Relaxed structures from a DFT study of interstitial As in HfZrO4 (P-1)

They can include metastable forms and reference structures, such as a clean host or a free molecule. Learned potentials proposed many of the starting structures, and made any amorphous part.

A periodic cell (AsHf24O96Zr24, charge +2, atomic moments summing to 0.7 μB), relaxed in r2SCAN:
145
Lattice="4.2063 -10.4216 -5.2528 -4.2767 -10.3946 5.2606 -6.9153 -0.0147 -10.4522" pbc="T T T"
Zr -3.632 -10.678 -14.177
O -2.529 -9.072 -12.982
O -4.295 -6.085 -12.277
O -4.316 -11.281 -12.243
Zr -0.92 -10.204 -11.995
Hf -3.127 -12.781 -11.558
Hf -3.154 -7.608 -11.56
O -4.886 -13.818 -11.308
O -4.871 -8.668 -11.273
O -6.736 -11.692 -10.555
O -1.578 -11.686 -10.574
O -6.7 -6.491 -10.551
O -6.68 -1.305 -10.563
O -2.063 -9.141 -10.366
As -4.545 -15.702 -10.308
O -3.891 -6.956 -9.662
O -3.955 -17.358 -9.599
O -3.921 -12.16 -9.645
Hf -5.746 -18.522 -9.353
Hf -5.7 -13.108 -9.382
Hf -0.499 -8.052 -9.386
Hf -5.604 -8.029 -9.372
Hf -5.593 -2.831 -9.366
Zr -7.906 -15.856 -8.95
Zr -7.884 -10.62 -8.926
Zr -2.711 -10.639 -8.945
Zr -7.824 -5.425 -8.927
Zr -2.704 -5.439 -8.945
Zr -2.414 -15.811 -8.802
O -4.377 -14.722 -8.684
O 0.682 -9.553 -8.683
O -4.447 -9.549 -8.662
O -4.441 -4.35 -8.652
O -6.262 -16.966 -7.995
O -1.136 -11.789 -7.962
O -6.281 -11.745 -7.95
O -1.126 -6.581 -7.979
O -6.262 -6.585 -7.926
O -6.228 -1.372 -7.946
O -6.704 -14.252 -7.75
O -1.577 -14.274 -7.688
O -6.747 -9.076 -7.723
O -1.627 -9.074 -7.742
O -6.748 -3.87 -7.686
O -3.395 -16.482 -7.04
O -8.575 -11.289 -7.004
O -3.433 -11.299 -7.022
O 1.698 -11.296 -7.042
O -8.577 -6.135 -6.988
O -3.422 -6.094 -7.021
Zr -0.048 -10.215 -6.764
Zr -5.188 -15.422 -6.715
Zr -5.146 -10.212 -6.743
Zr -5.129 -4.984 -6.727
Hf -2.283 -18.039 -6.303
Hf -7.411 -12.809 -6.301
Hf -2.271 -12.805 -6.298
Hf -7.325 -7.694 -6.324
Hf -2.244 -7.608 -6.325
O -3.99 -13.895 -6.055
O -4.014 -19.084 -6.033
O -9.119 -13.885 -6.007
O -9.094 -8.676 -5.983
O -3.974 -8.68 -6.036
O 1.116 -8.697 -6.043
O -3.935 -3.458 -6.038
O -0.686 -6.494 -5.355
O -5.846 -16.895 -5.345
O -0.726 -16.899 -5.34
O -5.837 -11.699 -5.339
O -0.698 -11.702 -5.339
O -5.805 -6.501 -5.287
O -6.316 -14.347 -5.114
O -1.169 -14.34 -5.117
O -6.298 -9.137 -5.11
O -1.187 -9.15 -5.12
O -6.207 -3.898 -5.067
O -1.152 -3.933 -5.121
O -3.061 -17.373 -4.429
O -8.151 -12.161 -4.4
O -3.025 -12.166 -4.419
O 2.115 -12.168 -4.428
O -2.988 -6.963 -4.413
O 2.083 -6.963 -4.437
O -2.957 -1.736 -4.427
Hf -4.759 -13.221 -4.138
Hf 0.383 -13.209 -4.149
Hf -4.683 -8.057 -4.138
Hf 0.379 -8.036 -4.141
Hf -4.647 -2.783 -4.129
Zr -1.911 -15.837 -3.758
Zr -6.966 -10.64 -3.689
Zr -1.822 -10.641 -3.707
Zr -1.799 -5.434 -3.715
O -3.617 -14.753 -3.449
O 1.517 -14.762 -3.438
O -3.557 -9.562 -3.429
O -8.699 -9.527 -3.408
O 1.564 -9.549 -3.444
O -3.548 -4.357 -3.422
O -0.309 -16.962 -2.768
O -5.377 -11.764 -2.72
O -0.239 -11.766 -2.718
O -5.234 -6.609 -2.663
O -0.217 -6.568 -2.728
O -0.765 -19.456 -2.504
O -5.891 -14.252 -2.486
O -0.839 -14.225 -2.536
O -5.873 -9.055 -2.494
O -0.738 -9.057 -2.495
O -0.706 -3.844 -2.5
O -2.581 -16.478 -1.804
O -7.679 -11.275 -1.772
O -2.555 -11.268 -1.785
O -2.482 -6.061 -1.764
Zr 0.607 -15.422 -1.646
Zr -4.313 -15.389 -1.504
Zr -4.284 -10.181 -1.505
Zr 0.857 -10.176 -1.529
Zr 0.871 -4.986 -1.526
Zr -4.173 -4.98 -1.435
Hf -1.474 -18.033 -1.102
Hf -6.494 -12.787 -1.074
Hf -1.422 -12.779 -1.081
Hf -1.347 -7.599 -1.071
Hf -1.323 -2.377 -1.087
O -3.123 -13.863 -0.801
O -3.082 -8.656 -0.794
O -3.041 -3.442 -0.782
O 0.051 -16.977 -0.155
O -4.932 -11.674 -0.093
O -0.336 -19.579 0.113
O -0.318 -14.324 0.08
O -5.406 -9.119 0.131
O -0.267 -9.123 0.12
O -0.253 -3.928 0.127
O -2.138 -12.139 0.819
O -2.113 -6.928 0.834
Hf -3.863 -13.213 1.108
Hf -3.834 -8.006 1.091
Zr -6.058 -10.608 1.554
O -2.682 -14.721 1.812
O -2.668 -9.509 1.823
O -4.476 -11.746 2.527
Zr -3.389 -10.18 3.736

A periodic cell (AsHf24O96Zr24, charge +4, atomic moments summing to 0.8 μB), relaxed in r2SCAN:
145
Lattice="4.2063 -10.4216 -5.2528 -4.2767 -10.3946 5.2606 -6.9153 -0.0147 -10.4522" pbc="T T T"
Zr -3.659 -10.677 -14.158
O -2.518 -9.1 -12.999
O -4.333 -11.315 -12.238
O -4.305 -6.094 -12.244
Zr -1.022 -10.373 -11.962
Hf -3.163 -7.623 -11.556
Hf -3.191 -12.845 -11.534
O -4.854 -8.701 -11.259
O -4.874 -13.906 -11.231
O -6.778 -16.919 -10.565
O -1.605 -11.741 -10.556
O -6.691 -11.728 -10.543
O -6.678 -6.497 -10.54
O -6.671 -1.296 -10.533
O -1.991 -9.174 -10.367
O -3.894 -12.193 -9.621
O -3.86 -6.982 -9.65
Hf -5.935 -18.433 -9.484
Hf -5.602 -8.036 -9.362
Hf -0.507 -8.004 -9.357
Hf -5.606 -2.846 -9.365
Hf -5.609 -13.253 -9.34
Zr -7.92 -15.835 -8.914
Zr -2.61 -15.725 -8.932
Zr -7.809 -10.666 -8.915
Zr -2.722 -10.652 -8.915
Zr -7.798 -5.427 -8.89
Zr -2.704 -5.44 -8.943
O 0.699 -9.508 -8.724
O -4.428 -4.351 -8.657
O -4.416 -14.811 -8.629
O -4.436 -9.553 -8.641
O -6.313 -16.978 -7.965
O -1.1 -6.562 -7.975
As -3.864 -18.405 -7.864
O -6.246 -11.795 -7.928
O -1.12 -11.779 -7.95
O -6.228 -6.59 -7.917
O -6.228 -1.377 -7.924
O -6.743 -14.28 -7.7
O -1.63 -14.27 -7.722
O -6.749 -9.072 -7.716
O -1.612 -9.048 -7.742
O -6.725 -3.86 -7.701
O -3.454 -16.74 -7.086
O -8.546 -11.283 -6.974
O -3.425 -11.297 -6.998
O 1.699 -11.275 -7.041
O -3.405 -6.08 -7.018
O -8.516 -6.086 -6.91
Zr -0.048 -10.201 -6.759
Zr -5.235 -15.382 -6.721
Zr -5.15 -10.206 -6.732
Zr -5.125 -4.985 -6.745
Hf -7.407 -12.817 -6.301
Hf -2.256 -12.803 -6.286
Hf -7.366 -7.662 -6.323
Hf -2.233 -7.59 -6.314
O -3.97 -19.076 -6.126
O 1.105 -8.66 -6.069
Hf -1.964 -17.907 -6.038
O -3.943 -13.966 -6
O -9.121 -13.878 -5.995
O -3.968 -8.655 -6.01
O -9.162 -8.639 -5.995
O -3.944 -3.457 -6.024
O -5.818 -16.914 -5.347
O -5.81 -11.736 -5.321
O -0.705 -11.673 -5.322
O -5.853 -6.478 -5.287
O -0.678 -6.479 -5.338
O -0.549 -16.804 -5.212
O -6.304 -14.352 -5.101
O -1.166 -14.309 -5.101
O -6.291 -9.176 -5.123
O -1.198 -9.133 -5.101
O -6.243 -3.919 -5.096
O -1.141 -3.913 -5.111
O -2.999 -17.304 -4.426
O -8.15 -12.156 -4.391
O 2.12 -12.168 -4.417
O -3.037 -12.123 -4.398
O 2.14 -6.989 -4.433
O -2.996 -6.927 -4.408
O -2.986 -1.711 -4.426
O -8.061 -7.079 -4.258
Hf -4.702 -7.947 -4.173
Hf -4.724 -13.244 -4.118
Hf 0.405 -13.218 -4.125
Hf 0.396 -8.025 -4.137
Hf -4.662 -2.798 -4.118
Zr -6.911 -10.734 -3.744
Zr -1.827 -10.615 -3.707
Zr -1.769 -5.415 -3.694
Zr -1.799 -15.755 -3.618
O -8.71 -9.564 -3.458
O 1.571 -14.762 -3.419
O -3.548 -14.711 -3.383
O 1.548 -9.554 -3.435
O -3.501 -4.3 -3.405
O -3.747 -9.527 -3.32
O -0.249 -16.976 -2.673
O -0.266 -11.759 -2.726
O -5.37 -11.705 -2.68
O -0.201 -6.568 -2.72
O -6.384 -8.69 -2.615
O -5.25 -6.492 -2.618
O -0.75 -19.464 -2.51
O -0.72 -14.257 -2.47
O -5.87 -14.219 -2.481
O -0.761 -9.053 -2.49
O -0.702 -3.843 -2.486
O -2.577 -16.461 -1.768
O -7.695 -11.262 -1.783
O -2.485 -11.262 -1.728
O -2.469 -6.047 -1.745
Zr -4.306 -15.358 -1.476
Zr 0.87 -15.411 -1.508
Zr 0.839 -10.195 -1.508
Zr 0.868 -4.99 -1.5
Zr -4.163 -4.926 -1.487
Zr -4.13 -10.263 -1.415
Hf -1.465 -18.007 -1.119
Hf -1.327 -7.588 -1.06
Hf -1.32 -2.378 -1.073
Hf -6.511 -12.779 -1.045
Hf -1.336 -12.834 -1.032
O -3.087 -13.856 -0.773
O -3.075 -8.627 -0.752
O -3.047 -3.404 -0.779
O -4.933 -11.677 -0.055
O -0.414 -19.58 0.082
O -0.27 -14.351 0.138
O -5.359 -9.103 0.119
O -0.254 -9.144 0.122
O -0.25 -3.926 0.133
O -2.109 -12.155 0.846
O -2.032 -6.974 0.899
Hf -3.842 -13.21 1.131
Hf -3.721 -8.011 1.204
Zr -6.067 -10.612 1.58
O -2.692 -14.733 1.831
O -2.634 -9.568 1.831
O -4.471 -11.749 2.551
Zr -3.38 -10.215 3.728

A periodic cell (AsHf12O48Zr12, charge -3), relaxed in r2SCAN:
73
Lattice="-6.0065 5.1987 -5.2178 -6.0416 -5.2094 -5.2139 -3.3502 0.0228 10.493" pbc="T T T"
O -8.558 -0.978 -7.149
Zr -10.183 0.294 -6.775
Hf -7.365 -2.396 -6.36
Hf -7.197 2.758 -6.22
O -8.657 1 -5.503
O -10.94 -1.224 -5.318
O -6.282 -3.887 -5.124
O -11.377 1.327 -5.129
O -6.11 1.286 -5.056
O -8.158 -1.723 -4.442
O -8.026 3.391 -4.378
Hf -9.757 2.353 -4.226
Hf -9.843 -2.801 -4.116
Zr -7.106 -0.128 -3.782
Zr -12.051 -0.199 -3.686
O -8.61 1.093 -3.119
O -5.674 -1.32 -2.892
O -10.476 -1.352 -2.711
O -5.309 3.835 -2.696
O -5.955 -3.915 -2.527
O -11.001 1.327 -2.492
O -5.783 1.36 -2.446
As -3.441 -2.252 -1.96
O -7.772 -0.896 -1.79
O -7.64 4.298 -1.797
O -12.778 -0.879 -1.748
Zr -14.576 0.228 -1.47
Zr -4.168 0.243 -1.468
O -1.822 -0.352 -1.427
Zr -9.397 0.254 -1.438
Hf -6.479 -2.363 -1.158
Hf -6.423 2.836 -1.065
O -8.199 -3.476 -0.836
O -3.102 1.851 -0.807
O -8.122 1.699 -0.69
O -10.058 -1.299 -0.094
O -5.029 -1.169 -0.045
O -10.516 1.289 0.156
O -5.368 1.338 0.167
O -12.284 -1.844 0.849
O -7.264 -1.724 0.775
O -7.197 3.481 0.831
Hf -8.945 -2.826 1.071
Hf -8.9 2.373 1.118
Zr -11.169 -0.247 1.521
Zr -6.032 -0.22 1.515
Zr -0.874 -0.203 1.488
O -12.983 0.702 1.64
O -7.775 -4.341 1.791
O -2.662 0.842 1.754
O -7.721 0.904 1.844
O -4.426 -1.374 2.501
O -9.545 -1.32 2.473
O -9.431 3.785 2.543
O -10.01 -3.738 2.683
O -10.02 1.306 2.782
O -4.926 1.347 2.757
O -6.769 -0.914 3.355
Zr -8.457 0.203 3.735
Zr -3.356 0.19 3.729
Hf -5.587 -2.372 4.115
Hf -5.574 2.799 4.151
O -7.323 -3.451 4.388
O -7.247 1.706 4.464
O -9.202 -1.254 5.051
O -3.989 -1.328 5.142
O -8.982 3.951 5.234
O -4.46 1.216 5.358
O -6.414 -1.586 5.83
Hf -8.06 -2.753 6.314
Hf -7.982 2.395 6.426
Zr -5.143 -0.309 6.926
O -6.807 0.859 7.137

A periodic cell (AsHf24O96Zr24, charge -3), relaxed in r2SCAN:
145
Lattice="4.2063 -10.4216 -5.2528 -4.2767 -10.3946 5.2606 -6.9153 -0.0147 -10.4522" pbc="T T T"
Zr -3.577 -10.635 -14.167
O -2.617 -9.145 -12.977
O -4.362 -11.352 -12.258
O -4.411 -6.09 -12.236
Zr -0.829 -10.142 -12.028
Hf -3.135 -7.598 -11.583
Hf -3.156 -12.82 -11.544
O -4.86 -8.688 -11.266
O -4.869 -13.929 -11.225
O -6.781 -16.897 -10.606
O -6.72 -11.716 -10.553
O -1.61 -11.695 -10.6
O -6.709 -6.482 -10.565
O -6.697 -1.287 -10.593
O -2.03 -9.118 -10.367
O -4.006 -17.234 -9.852
O -3.908 -12.179 -9.631
O -3.939 -6.957 -9.641
Hf -0.412 -8.058 -9.487
Hf -5.641 -18.422 -9.377
Hf -5.619 -8.028 -9.379
Hf -5.6 -2.822 -9.373
Hf -5.617 -13.266 -9.343
Zr -2.695 -10.617 -8.965
Zr -7.949 -15.808 -8.94
Zr -7.839 -10.653 -8.927
Zr -7.821 -5.419 -8.94
Zr -2.724 -5.428 -8.927
Zr -2.742 -15.924 -8.808
O -4.455 -9.555 -8.685
O -4.471 -4.345 -8.65
O -4.436 -14.78 -8.593
O 0.77 -9.309 -8.382
O -6.575 -16.973 -8.037
O -6.253 -11.782 -7.956
O -1.106 -11.687 -7.989
O -1.102 -6.583 -7.968
O -6.253 -1.403 -7.957
O -6.254 -6.57 -7.941
O -1.574 -14.114 -7.796
O -6.749 -14.275 -7.703
O -6.748 -9.072 -7.733
O -1.65 -9.063 -7.744
O -6.755 -3.876 -7.697
As -4.387 -17.898 -7.134
O 1.642 -11.293 -7.091
O -8.587 -6.103 -7.091
O -8.574 -11.31 -7.021
O -3.421 -11.258 -7.031
O -3.432 -6.093 -7.01
Zr -5.168 -10.185 -6.759
O -2.759 -15.96 -6.675
Zr -5.095 -15.379 -6.681
Zr -0.058 -10.149 -6.713
Zr -5.177 -4.998 -6.704
Hf -7.394 -12.827 -6.31
Hf -2.264 -12.769 -6.325
Hf -7.393 -7.575 -6.324
Hf -2.24 -7.59 -6.345
O -9.113 -8.665 -6.057
O -3.964 -8.683 -6.055
O -9.132 -13.875 -6.017
O -4.028 -13.743 -6.04
O -3.963 -3.495 -6.028
O 1.189 -8.705 -5.934
O -3.579 -19.852 -5.487
O -0.683 -6.487 -5.357
O -5.837 -11.664 -5.345
O -0.702 -11.681 -5.331
O -5.798 -6.52 -5.31
O -5.987 -16.783 -5.232
O -6.308 -14.294 -5.069
O -1.174 -14.285 -5.103
O -6.303 -9.122 -5.112
O -1.17 -9.117 -5.108
O -6.287 -3.966 -5.079
O -1.153 -3.932 -5.125
O 2.089 -12.12 -4.473
O 2.07 -6.897 -4.46
O -2.955 -17.41 -4.403
O -8.133 -12.216 -4.437
O -3.008 -12.136 -4.404
O -2.988 -6.965 -4.432
O -3 -1.738 -4.445
Hf 0.407 -13.224 -4.156
Hf -4.735 -13.213 -4.128
Hf -4.703 -8.058 -4.15
Hf 0.409 -8.02 -4.124
Hf -4.729 -2.797 -4.15
Zr -1.837 -15.832 -3.752
Zr -6.968 -10.663 -3.736
Zr -1.8 -10.64 -3.703
Zr -1.846 -5.418 -3.706
O -8.78 -9.726 -3.596
O -3.585 -14.755 -3.461
O 1.569 -14.721 -3.446
O -3.515 -9.548 -3.436
O 1.575 -9.534 -3.41
O -3.559 -4.335 -3.445
O -0.258 -16.954 -2.732
O -5.35 -11.782 -2.732
O -0.228 -11.775 -2.723
O -5.234 -6.644 -2.727
O -0.253 -6.541 -2.733
O -0.742 -19.433 -2.49
O -5.878 -14.267 -2.469
O -0.747 -14.264 -2.492
O -5.804 -9.128 -2.478
O -0.724 -9.046 -2.495
O -0.761 -3.809 -2.509
O -7.722 -11.414 -1.908
O -2.571 -16.488 -1.816
O -2.521 -11.296 -1.793
O -2.549 -6.05 -1.783
Zr -4.298 -15.405 -1.51
Zr 0.835 -15.403 -1.528
Zr -4.239 -10.202 -1.504
Zr 0.865 -10.187 -1.515
Zr -4.36 -4.968 -1.513
Zr 0.839 -4.955 -1.522
Hf -1.408 -17.997 -1.085
Hf -6.523 -12.798 -1.092
Hf -1.373 -12.81 -1.073
Hf -1.371 -7.563 -1.099
Hf -1.389 -2.344 -1.12
Hf -6.315 -7.641 -1.003
O -3.104 -13.872 -0.803
O -3.042 -8.663 -0.813
O -3.087 -3.458 -0.811
O -4.978 -11.676 -0.145
O -4.788 -6.447 -0.032
O -0.321 -19.528 0.111
O -0.293 -14.316 0.124
O -0.27 -9.136 0.106
O -0.267 -3.898 0.114
O -5.245 -9.11 0.172
O -2.157 -12.126 0.799
O -2.067 -6.943 0.811
Hf -3.912 -13.169 1.1
Hf -3.774 -7.994 1.147
Zr -6.224 -10.516 1.474
O -2.74 -14.662 1.834
O -2.627 -9.525 1.814
O -4.54 -11.698 2.473
Zr -3.398 -10.17 3.722

A periodic cell (AsHf24O96Zr24, charge -3), relaxed in r2SCAN:
145
Lattice="4.2063 -10.4216 -5.2528 -4.2767 -10.3946 5.2606 -6.9153 -0.0147 -10.4522" pbc="T T T"
Zr -3.539 -10.677 -14.173
O -2.607 -9.004 -12.959
O -4.337 -6.091 -12.254
O -4.305 -11.294 -12.235
Zr -0.949 -10.193 -12.072
Hf -3.145 -12.85 -11.541
Hf -3.155 -7.583 -11.538
O -4.871 -8.672 -11.261
O -4.872 -13.886 -11.248
O -6.706 -11.703 -10.56
O -1.578 -11.679 -10.61
O -6.687 -6.52 -10.591
O -6.679 -1.339 -10.573
O -2.071 -9.132 -10.369
O -4.344 -16.519 -10.271
O -3.897 -12.147 -9.656
O -3.89 -6.957 -9.636
Hf -5.815 -18.401 -9.398
Hf -0.464 -8.058 -9.375
Hf -5.59 -2.862 -9.367
Hf -5.621 -13.231 -9.332
Hf -5.62 -8.044 -9.344
Zr -2.692 -10.642 -8.971
Zr -7.798 -5.493 -8.985
Zr -2.812 -15.88 -8.929
Zr -7.89 -15.831 -8.923
Zr -7.838 -10.623 -8.916
Zr -2.687 -5.451 -8.933
O -4.428 -9.546 -8.679
O -4.431 -4.372 -8.669
O 0.72 -9.546 -8.629
O -4.417 -14.612 -8.519
O -6.257 -11.762 -7.953
O -1.102 -11.761 -7.991
O -6.2 -6.56 -7.962
O -1.104 -6.568 -7.966
O -6.32 -16.912 -7.949
O -6.297 -1.513 -7.896
O -6.784 -14.249 -7.69
O -1.601 -14.231 -7.736
O -1.6 -9.066 -7.749
O -6.755 -9.049 -7.727
O -6.755 -3.947 -7.704
O -8.641 -6.381 -7.353
O -8.553 -11.276 -6.972
O -3.382 -11.289 -7.029
O 1.7 -11.319 -7.041
O -3.391 -6.074 -7.01
O -3.338 -16.287 -6.824
Zr -5.137 -10.208 -6.761
Zr -0.037 -10.219 -6.756
Zr -5.156 -15.365 -6.689
Zr -5.155 -5.012 -6.735
Hf -2.293 -18.027 -6.327
Hf -7.397 -12.811 -6.29
Hf -2.252 -12.818 -6.308
Hf -2.238 -7.608 -6.316
Hf -7.444 -7.568 -6.186
O -3.915 -8.676 -6.054
O 1.132 -8.685 -6.054
O -3.946 -3.446 -6.063
O -9.125 -13.891 -6.024
O -4.005 -13.805 -5.993
O -9.171 -8.641 -5.994
O -3.97 -19.184 -5.899
O -5.834 -16.909 -5.318
O -0.697 -16.911 -5.342
O -5.831 -11.732 -5.345
O -0.672 -11.721 -5.35
O -5.792 -6.495 -5.348
O -0.667 -6.487 -5.35
O -6.139 -9.249 -5.21
O -6.297 -14.364 -5.081
O -1.155 -14.35 -5.094
O -1.145 -9.155 -5.129
O -6.245 -3.925 -5.1
O -1.133 -3.919 -5.139
O -2.981 -1.713 -4.455
O -3.02 -17.382 -4.379
O -8.114 -12.265 -4.383
O -3 -12.16 -4.405
O 2.141 -12.169 -4.424
O 2.101 -6.961 -4.426
O -2.992 -6.948 -4.429
Hf 0.443 -13.29 -4.106
Hf -4.745 -13.196 -4.115
Hf 0.422 -8.054 -4.146
Hf -4.729 -8.029 -4.116
Hf -4.695 -2.817 -4.144
Zr -1.822 -15.851 -3.699
Zr -1.785 -10.665 -3.716
Zr -7.052 -10.605 -3.725
O -9.264 -10.039 -3.654
Zr -1.806 -5.434 -3.729
O 1.599 -9.572 -3.455
O -3.45 -9.545 -3.457
O 1.63 -14.752 -3.387
O -3.563 -14.728 -3.415
As -7.682 -8.028 -3.388
O -3.495 -4.285 -3.435
O -0.27 -17.009 -2.737
O -5.384 -11.756 -2.713
O -0.18 -11.814 -2.726
O -0.216 -6.574 -2.75
O -5.224 -6.487 -2.71
O -0.756 -19.486 -2.495
O -0.683 -14.322 -2.453
O -5.879 -14.248 -2.473
O -0.693 -9.08 -2.509
O -0.711 -3.845 -2.517
O -5.567 -9.068 -2.395
O -2.59 -16.497 -1.793
O -2.476 -11.355 -1.81
O -7.68 -11.221 -1.797
O -2.514 -6.083 -1.837
Zr -4.293 -15.379 -1.506
Zr -4.186 -10.227 -1.491
Zr 0.891 -10.201 -1.524
Zr -4.278 -5.003 -1.522
Zr 0.861 -4.979 -1.537
Zr 1.043 -15.532 -1.437
Hf -1.441 -18.022 -1.12
Hf -1.303 -12.856 -1.079
Hf -6.509 -12.762 -1.084
Hf -1.355 -7.597 -1.122
Hf -1.346 -2.401 -1.08
O -3.061 -13.891 -0.779
O -3.016 -8.725 -0.782
O -3.026 -3.502 -0.759
O 0.036 -16.925 -0.136
O -4.919 -11.698 -0.092
O -0.416 -19.583 0.072
O -0.263 -9.134 0.116
O -0.237 -3.937 0.088
O -0.243 -14.348 0.173
O -5.361 -9.133 0.173
O -2.143 -6.905 0.67
O -2.113 -12.145 0.827
Hf -3.841 -13.206 1.096
Hf -3.814 -8.013 1.098
Zr -6.049 -10.614 1.551
O -2.693 -14.723 1.815
O -2.647 -9.518 1.84
O -4.467 -11.754 2.52
Zr -3.385 -10.181 3.768

A periodic cell (AsHf24O96Zr24, charge -1), relaxed in r2SCAN:
145
Lattice="4.2063 -10.4216 -5.2528 -4.2767 -10.3946 5.2606 -6.9153 -0.0147 -10.4522" pbc="T T T"
Zr -3.527 -10.535 -14.066
O -2.42 -9.066 -12.901
O -4.349 -11.331 -12.28
O -4.323 -6.133 -12.269
Zr -0.87 -10.22 -11.964
Hf -3.127 -12.803 -11.539
Hf -3.151 -7.617 -11.521
O -4.845 -13.895 -11.217
O -4.787 -8.762 -11.089
O -6.732 -11.687 -10.552
O -1.61 -11.668 -10.592
O -6.701 -6.503 -10.571
O -6.69 -16.823 -10.546
O -6.619 -1.294 -10.536
O -7.071 -19.402 -10.268
O -2.029 -9.128 -10.332
O -3.88 -17.287 -9.671
O -3.961 -12.115 -9.675
O -3.908 -6.92 -9.638
Hf -0.478 -8.036 -9.36
Hf -5.618 -2.797 -9.378
Hf -5.555 -18.383 -9.334
Hf -5.641 -13.226 -9.348
Hf -5.629 -8.012 -9.328
Zr -2.796 -10.612 -8.989
Zr -7.857 -15.828 -8.917
Zr -2.676 -15.786 -8.93
Zr -7.865 -10.627 -8.904
Zr -7.831 -5.418 -8.925
Zr -2.704 -5.43 -8.934
O -4.429 -14.707 -8.623
O 0.683 -9.56 -8.621
O -4.469 -9.506 -8.59
O -4.404 -4.293 -8.629
O -1.315 -11.778 -8.028
O -1.092 -6.561 -7.961
O -6.281 -16.961 -7.935
O -6.28 -11.76 -7.939
O -6.24 -6.531 -7.939
O -6.191 -1.363 -7.923
O -1.686 -9.031 -7.761
O -6.76 -14.261 -7.707
O -1.592 -14.275 -7.681
O -6.765 -9.035 -7.707
O -6.728 -3.844 -7.697
O 1.233 -12.093 -7.626
O -3.452 -16.512 -7.019
O -8.595 -11.293 -7.006
O -3.486 -11.294 -7.008
O -8.551 -6.076 -7.014
O -3.406 -6.078 -7.015
Zr -0.23 -10.354 -6.892
Zr -5.196 -15.42 -6.735
Zr -5.175 -10.171 -6.713
Zr -5.116 -4.937 -6.709
Hf -2.273 -18.017 -6.306
Hf -7.415 -12.794 -6.299
Hf -2.343 -12.843 -6.326
Hf -7.359 -7.555 -6.3
Hf -2.235 -7.594 -6.312
O 1.189 -8.514 -6.157
O -3.961 -19.118 -5.978
O -9.104 -13.903 -5.997
O -4.018 -13.916 -5.999
O -9.039 -8.663 -5.998
O -3.96 -8.664 -6.012
O -3.885 -3.48 -5.986
As 1.826 -10.364 -5.568
O -0.806 -11.802 -5.386
O -5.848 -16.91 -5.314
O -0.709 -16.925 -5.342
O -5.839 -11.69 -5.328
O -0.664 -6.48 -5.349
O -5.776 -6.446 -5.322
O -1.198 -14.377 -5.096
O -6.327 -14.343 -5.096
O -6.274 -9.1 -5.093
O -1.156 -9.148 -5.149
O -6.21 -3.861 -5.053
O -1.135 -3.914 -5.12
O -3.087 -1.48 -4.753
O 2.116 -12.218 -4.467
O -3.032 -17.358 -4.4
O -3.063 -12.152 -4.41
O -8.16 -12.129 -4.436
O -2.987 -6.943 -4.421
Hf 0.453 -8.032 -4.154
Hf 0.364 -13.265 -4.141
Hf -4.755 -13.236 -4.12
Hf -4.706 -8.011 -4.121
Hf -4.533 -2.728 -4.067
Zr -1.846 -15.839 -3.705
Zr -6.953 -10.627 -3.721
Zr -1.822 -10.643 -3.735
Zr -1.782 -5.441 -3.718
O -3.568 -14.733 -3.414
O 1.587 -14.706 -3.387
O -8.633 -9.479 -3.384
O -3.538 -9.52 -3.413
O -3.497 -4.33 -3.413
O 1.779 -9.185 -3.109
O -0.211 -11.732 -2.766
O -0.229 -16.935 -2.731
O -5.354 -11.751 -2.721
O -5.346 -6.561 -2.709
O -0.201 -6.583 -2.749
O -0.738 -19.41 -2.482
O -5.859 -14.256 -2.49
O -0.735 -14.225 -2.49
O -5.844 -9.051 -2.468
O -0.713 -9.074 -2.517
O -0.689 -3.867 -2.511
O -7.704 -11.334 -1.915
O -2.517 -16.416 -1.777
O -2.536 -11.28 -1.801
O -2.522 -6.124 -1.823
Zr -4.277 -15.377 -1.492
Zr 0.869 -15.343 -1.504
Zr -4.264 -10.177 -1.492
Zr 0.872 -10.144 -1.489
Zr -4.247 -5.004 -1.486
Zr 0.883 -4.98 -1.517
Hf -1.308 -17.902 -1.09
Hf -6.483 -12.757 -1.125
Hf -1.37 -12.769 -1.077
Hf -1.354 -7.596 -1.088
Hf -1.416 -2.409 -1.14
O -3.087 -13.855 -0.777
O -3.062 -8.682 -0.773
O -3.011 -3.636 -0.677
O -4.924 -11.695 -0.085
O -0.29 -14.291 0.131
O -0.269 -9.11 0.123
O -0.245 -3.927 0.108
O -5.395 -9.142 0.154
O -2.142 -17.272 0.778
O -2.146 -12.114 0.818
O -2.112 -6.918 0.807
Hf -3.845 -13.21 1.112
Hf -3.827 -8.021 1.121
Zr -6.106 -10.675 1.575
O -2.659 -14.7 1.834
O -2.663 -9.513 1.843
O -4.539 -11.736 2.547
Zr -3.408 -10.153 3.794
